Relaxed structures from a DFT study of AlH2I adsorbed on Al/Rh-terminated RhAl(110)

They can include metastable forms and reference structures, such as a clean host or a free molecule. Learned potentials proposed many of the starting structures, and made any amorphous part.

A slab (Al33H2IRh32), relaxed in rev-vdW-DF2 with the first 32 atoms held:
68
Lattice="10.3569 0 0 -3.4523 9.7646 0 0 0 25" pbc="T T F"
Rh 0.863 1.221 6
Al 3.452 1.221 6
Rh 6.042 1.221 6
Al 8.631 1.221 6
Al 0 3.662 6
Rh 2.589 3.662 6
Al 5.178 3.662 6
Rh 7.768 3.662 6
Rh -0.863 6.103 6
Al 1.726 6.103 6
Rh 4.315 6.103 6
Al 6.905 6.103 6
Al -1.726 8.544 6
Rh 0.863 8.544 6
Al 3.452 8.544 6
Rh 6.042 8.544 6
Al 0 0 8.114
Rh 2.589 0 8.114
Al 5.178 0 8.114
Rh 7.768 0 8.114
Rh -0.863 2.441 8.114
Al 1.726 2.441 8.114
Rh 4.315 2.441 8.114
Al 6.905 2.441 8.114
Al -1.726 4.882 8.114
Rh 0.863 4.882 8.114
Al 3.452 4.882 8.114
Rh 6.042 4.882 8.114
Rh -2.589 7.324 8.114
Al 0 7.324 8.114
Rh 2.589 7.324 8.114
Al 5.179 7.324 8.114
Rh 0.858 1.224 10.194
Rh 6.034 1.228 10.182
Al 5.165 3.65 10.226
Al 0.005 3.658 10.234
Rh 2.584 3.666 10.195
Rh 7.747 3.667 10.208
Rh -0.875 6.12 10.208
Rh 4.344 6.081 10.209
Rh 0.854 8.549 10.182
Al 3.447 8.548 10.232
Rh 6.072 8.525 10.209
Al -1.719 8.56 10.225
Al 3.459 1.215 10.272
Al 8.631 1.213 10.259
Al 1.734 6.106 10.259
Al 6.898 6.108 10.254
Rh 2.591 7.355 12.247
Rh 4.286 9.753 12.247
Rh -0.815 2.461 12.298
Rh 4.356 2.524 12.293
Rh 0.86 4.83 12.297
Al -1.719 4.877 12.283
Rh -0.927 9.698 12.294
Al 10.301 0.028 12.421
Al 1.806 2.384 12.401
Al 6.946 2.374 12.389
Al 3.407 4.926 12.422
Rh 6.043 4.881 12.392
Rh -2.588 7.322 12.392
Al 0.078 7.306 12.389
Al 5.114 7.37 12.396
Al 5.155 0.017 12.482
H 5.506 3.398 13.405
H -1.368 8.322 13.405
Al 6.948 6.075 14.3
I -0.324 3.892 14.676

A slab (Al33H2IRh32), relaxed in rev-vdW-DF2 with the first 32 atoms held:
68
Lattice="10.3569 0 0 -3.4523 9.7646 0 0 0 25" pbc="T T F"
Rh 0.863 1.221 6
Al 3.452 1.221 6
Rh 6.042 1.221 6
Al 8.631 1.221 6
Al 0 3.662 6
Rh 2.589 3.662 6
Al 5.178 3.662 6
Rh 7.768 3.662 6
Rh -0.863 6.103 6
Al 1.726 6.103 6
Rh 4.315 6.103 6
Al 6.905 6.103 6
Al -1.726 8.544 6
Rh 0.863 8.544 6
Al 3.452 8.544 6
Rh 6.042 8.544 6
Al 0 0 8.114
Rh 2.589 0 8.114
Al 5.178 0 8.114
Rh 7.768 0 8.114
Rh -0.863 2.441 8.114
Al 1.726 2.441 8.114
Rh 4.315 2.441 8.114
Al 6.905 2.441 8.114
Al -1.726 4.882 8.114
Rh 0.863 4.882 8.114
Al 3.452 4.882 8.114
Rh 6.042 4.882 8.114
Rh -2.589 7.324 8.114
Al 0 7.324 8.114
Rh 2.589 7.324 8.114
Al 5.179 7.324 8.114
Rh 0.829 1.247 10.211
Al 3.452 1.221 10.239
Rh 6.076 1.194 10.211
Rh 7.804 3.638 10.211
Al 0.014 3.682 10.245
Rh 2.583 3.665 10.183
Al 5.175 3.664 10.238
Rh -0.858 6.099 10.183
Rh 4.311 6.107 10.183
Al 6.905 6.103 10.239
Al -1.723 8.542 10.238
Rh 0.869 8.541 10.183
Al 3.438 8.524 10.245
Rh 6.005 8.567 10.211
Al 8.631 1.22 10.253
Al 1.726 6.103 10.26
Rh 4.299 2.443 12.241
Rh 6.034 4.897 12.241
Rh -2.581 7.309 12.241
Rh -0.847 9.762 12.241
Rh 0.858 4.875 12.265
Rh 2.594 7.33 12.265
Al 5.148 0.014 12.436
Al 1.757 2.427 12.436
Rh -0.847 2.465 12.43
Al 6.827 2.496 12.365
Al 3.455 4.88 12.447
Al 8.608 4.907 12.436
Al -0.003 7.326 12.447
Al 5.202 7.299 12.436
Al -3.375 9.71 12.366
Rh 4.298 9.742 12.43
H -0.567 2.859 14.003
H 4.026 9.345 14.005
Al 8.63 1.222 14.308
I 8.628 1.224 16.78

A slab (Al33H2IRh32), relaxed in rev-vdW-DF2 with the first 32 atoms held:
68
Lattice="10.3569 0 0 -3.4523 9.7646 0 0 0 25" pbc="T T F"
Rh 0.863 1.221 6
Al 3.452 1.221 6
Rh 6.042 1.221 6
Al 8.631 1.221 6
Al 0 3.662 6
Rh 2.589 3.662 6
Al 5.178 3.662 6
Rh 7.768 3.662 6
Rh -0.863 6.103 6
Al 1.726 6.103 6
Rh 4.315 6.103 6
Al 6.905 6.103 6
Al -1.726 8.544 6
Rh 0.863 8.544 6
Al 3.452 8.544 6
Rh 6.042 8.544 6
Al 0 0 8.114
Rh 2.589 0 8.114
Al 5.178 0 8.114
Rh 7.768 0 8.114
Rh -0.863 2.441 8.114
Al 1.726 2.441 8.114
Rh 4.315 2.441 8.114
Al 6.905 2.441 8.114
Al -1.726 4.882 8.114
Rh 0.863 4.882 8.114
Al 3.452 4.882 8.114
Rh 6.042 4.882 8.114
Rh -2.589 7.324 8.114
Al 0 7.324 8.114
Rh 2.589 7.324 8.114
Al 5.179 7.324 8.114
Rh 0.868 1.216 10.183
Rh 6.034 1.226 10.184
Al 8.626 1.221 10.236
Al 5.17 3.647 10.241
Al 0.003 3.658 10.24
Rh 2.601 3.653 10.179
Rh 7.75 3.69 10.225
Rh -0.872 6.101 10.204
Al 1.728 6.106 10.234
Rh 4.34 6.085 10.199
Rh 0.856 8.546 10.186
Al 3.448 8.543 10.243
Al -1.72 8.552 10.23
Rh 6.041 8.551 10.179
Al 3.449 1.213 10.255
Al 6.908 6.111 10.262
Rh 7.749 0.014 12.245
Rh 9.5 2.411 12.232
Rh 0.901 4.877 12.226
Rh 2.571 7.325 12.241
Rh 4.311 2.44 12.256
Rh 7.729 7.322 12.282
Rh -0.888 9.739 12.259
Al 1.722 2.425 12.41
Al 6.917 2.449 12.41
Al 3.437 4.904 12.448
Rh 5.976 4.888 12.375
Al 5.138 7.371 12.415
Al 1.709 9.751 12.431
Al -0.027 7.304 12.47
Al 6.885 9.741 12.483
Al -1.617 4.838 12.551
H 5.968 4.494 13.978
H 8.562 4.93 14.343
Al 7.194 6.015 14.311
I 6.555 6.651 16.633

A slab (Al33H2IRh32), relaxed in rev-vdW-DF2 with the first 32 atoms held:
68
Lattice="10.3569 0 0 -3.4523 9.7646 0 0 0 25" pbc="T T F"
Rh 0.863 1.221 6
Al 3.452 1.221 6
Rh 6.042 1.221 6
Al 8.631 1.221 6
Al 0 3.662 6
Rh 2.589 3.662 6
Al 5.178 3.662 6
Rh 7.768 3.662 6
Rh -0.863 6.103 6
Al 1.726 6.103 6
Rh 4.315 6.103 6
Al 6.905 6.103 6
Al -1.726 8.544 6
Rh 0.863 8.544 6
Al 3.452 8.544 6
Rh 6.042 8.544 6
Al 0 0 8.114
Rh 2.589 0 8.114
Al 5.178 0 8.114
Rh 7.768 0 8.114
Rh -0.863 2.441 8.114
Al 1.726 2.441 8.114
Rh 4.315 2.441 8.114
Al 6.905 2.441 8.114
Al -1.726 4.882 8.114
Rh 0.863 4.882 8.114
Al 3.452 4.882 8.114
Rh 6.042 4.882 8.114
Rh -2.589 7.324 8.114
Al 0 7.324 8.114
Rh 2.589 7.324 8.114
Al 5.179 7.324 8.114
Rh 0.87 1.218 10.186
Al 3.446 1.212 10.23
Rh 6.042 1.214 10.179
Al 8.635 1.221 10.243
Al -0.002 3.658 10.234
Rh 2.598 3.664 10.204
Rh 7.743 3.68 10.199
Rh -0.875 6.112 10.179
Al 1.723 6.106 10.24
Rh 4.332 6.075 10.225
Al 6.913 6.117 10.241
Rh 0.858 8.548 10.183
Al 3.457 8.544 10.236
Rh 6.049 8.538 10.184
Al 5.175 3.654 10.262
Al -1.723 8.551 10.255
Rh -0.845 2.439 12.241
Rh 0.825 4.887 12.226
Rh 2.583 7.354 12.231
Rh 4.334 9.751 12.245
Rh 2.615 0.026 12.258
Rh 4.355 2.442 12.282
Rh -2.585 7.324 12.256
Al 0.017 0.013 12.431
Al 6.945 2.393 12.416
Al -1.71 4.861 12.448
Rh 6.108 4.875 12.375
Al 0.004 7.34 12.409
Al 5.167 7.316 12.409
Al 5.199 0.023 12.483
Al 1.753 2.46 12.469
Al 3.345 4.926 12.545
H 6.099 5.279 13.977
Al 4.885 3.75 14.31
H 3.516 4.837 14.336
I 5.513 3.121 16.637

A slab (Al33H2IRh32), relaxed in rev-vdW-DF2 with the first 32 atoms held:
68
Lattice="10.3569 0 0 -3.4523 9.7646 0 0 0 25" pbc="T T F"
Rh 0.863 1.221 6
Al 3.452 1.221 6
Rh 6.042 1.221 6
Al 8.631 1.221 6
Al 0 3.662 6
Rh 2.589 3.662 6
Al 5.178 3.662 6
Rh 7.768 3.662 6
Rh -0.863 6.103 6
Al 1.726 6.103 6
Rh 4.315 6.103 6
Al 6.905 6.103 6
Al -1.726 8.544 6
Rh 0.863 8.544 6
Al 3.452 8.544 6
Rh 6.042 8.544 6
Al 0 0 8.114
Rh 2.589 0 8.114
Al 5.178 0 8.114
Rh 7.768 0 8.114
Rh -0.863 2.441 8.114
Al 1.726 2.441 8.114
Rh 4.315 2.441 8.114
Al 6.905 2.441 8.114
Al -1.726 4.882 8.114
Rh 0.863 4.882 8.114
Al 3.452 4.882 8.114
Rh 6.042 4.882 8.114
Rh -2.589 7.324 8.114
Al 0 7.324 8.114
Rh 2.589 7.324 8.114
Al 5.179 7.324 8.114
Rh 0.868 1.216 10.183
Rh 6.037 1.225 10.183
Al 8.631 1.221 10.239
Al 5.164 3.641 10.245
Al 0.003 3.66 10.239
Rh 2.595 3.659 10.183
Rh 7.731 3.685 10.211
Rh -0.897 6.13 10.211
Al 1.726 6.103 10.239
Rh 4.35 6.076 10.211
Rh 0.857 8.547 10.183
Al 3.449 8.546 10.238
Rh 6.078 8.521 10.211
Al -1.712 8.565 10.245
Al 3.452 1.22 10.26
Al 6.905 6.103 10.254
Rh 7.76 0.014 12.241
Rh -0.855 2.426 12.241
Rh 0.88 4.879 12.241
Rh 2.574 7.326 12.24
Rh 4.321 2.448 12.264
Rh -0.868 9.757 12.265
Al 10.334 0.024 12.435
Al 1.724 2.443 12.447
Al 6.928 2.416 12.436
Al -1.649 4.828 12.366
Al 3.422 4.896 12.436
Rh 6.027 4.857 12.43
Rh -2.571 7.346 12.43
Al 0.032 7.309 12.436
Al 5.101 7.378 12.366
Al 1.729 9.762 12.447
H 5.731 4.476 14.004
H -2.31 7.755 14.003
Al 6.909 6.101 14.308
I 6.903 6.105 16.78

A slab (Al33H2IRh32), relaxed in rev-vdW-DF2 with the first 32 atoms held:
68
Lattice="10.3569 0 0 -3.4523 9.7646 0 0 0 25" pbc="T T F"
Rh 0.863 1.221 6
Al 3.452 1.221 6
Rh 6.042 1.221 6
Al 8.631 1.221 6
Al 0 3.662 6
Rh 2.589 3.662 6
Al 5.178 3.662 6
Rh 7.768 3.662 6
Rh -0.863 6.103 6
Al 1.726 6.103 6
Rh 4.315 6.103 6
Al 6.905 6.103 6
Al -1.726 8.544 6
Rh 0.863 8.544 6
Al 3.452 8.544 6
Rh 6.042 8.544 6
Al 0 0 8.114
Rh 2.589 0 8.114
Al 5.178 0 8.114
Rh 7.768 0 8.114
Rh -0.863 2.441 8.114
Al 1.726 2.441 8.114
Rh 4.315 2.441 8.114
Al 6.905 2.441 8.114
Al -1.726 4.882 8.114
Rh 0.863 4.882 8.114
Al 3.452 4.882 8.114
Rh 6.042 4.882 8.114
Rh -2.589 7.324 8.114
Al 0 7.324 8.114
Rh 2.589 7.324 8.114
Al 5.179 7.324 8.114
Rh 0.868 1.216 10.183
Rh 6.037 1.225 10.183
Al 8.631 1.221 10.239
Al 5.164 3.641 10.245
Al 0.003 3.659 10.239
Rh 2.595 3.658 10.183
Rh 7.731 3.686 10.212
Rh -0.898 6.13 10.212
Al 1.726 6.103 10.239
Rh 4.349 6.076 10.21
Rh 0.858 8.547 10.184
Al 3.449 8.546 10.238
Rh 6.078 8.521 10.21
Al -1.711 8.564 10.245
Al 3.453 1.22 10.261
Al 6.904 6.103 10.253
Rh 7.762 0.012 12.24
Rh -0.853 2.425 12.241
Rh 0.882 4.878 12.241
Rh 2.575 7.325 12.24
Rh 4.322 2.446 12.265
Rh -0.867 9.756 12.265
Al 10.334 0.022 12.434
Al 1.725 2.442 12.447
Al 6.929 2.415 12.437
Al -1.645 4.827 12.366
Al 3.424 4.896 12.434
Rh 6.027 4.858 12.431
Rh -2.566 7.343 12.429
Al 0.033 7.309 12.44
Al 5.103 7.376 12.364
Al 1.731 9.761 12.448
H 5.709 4.492 14.004
H -2.358 7.808 13.993
Al 6.926 6.091 14.307
I 6.951 6.095 16.778
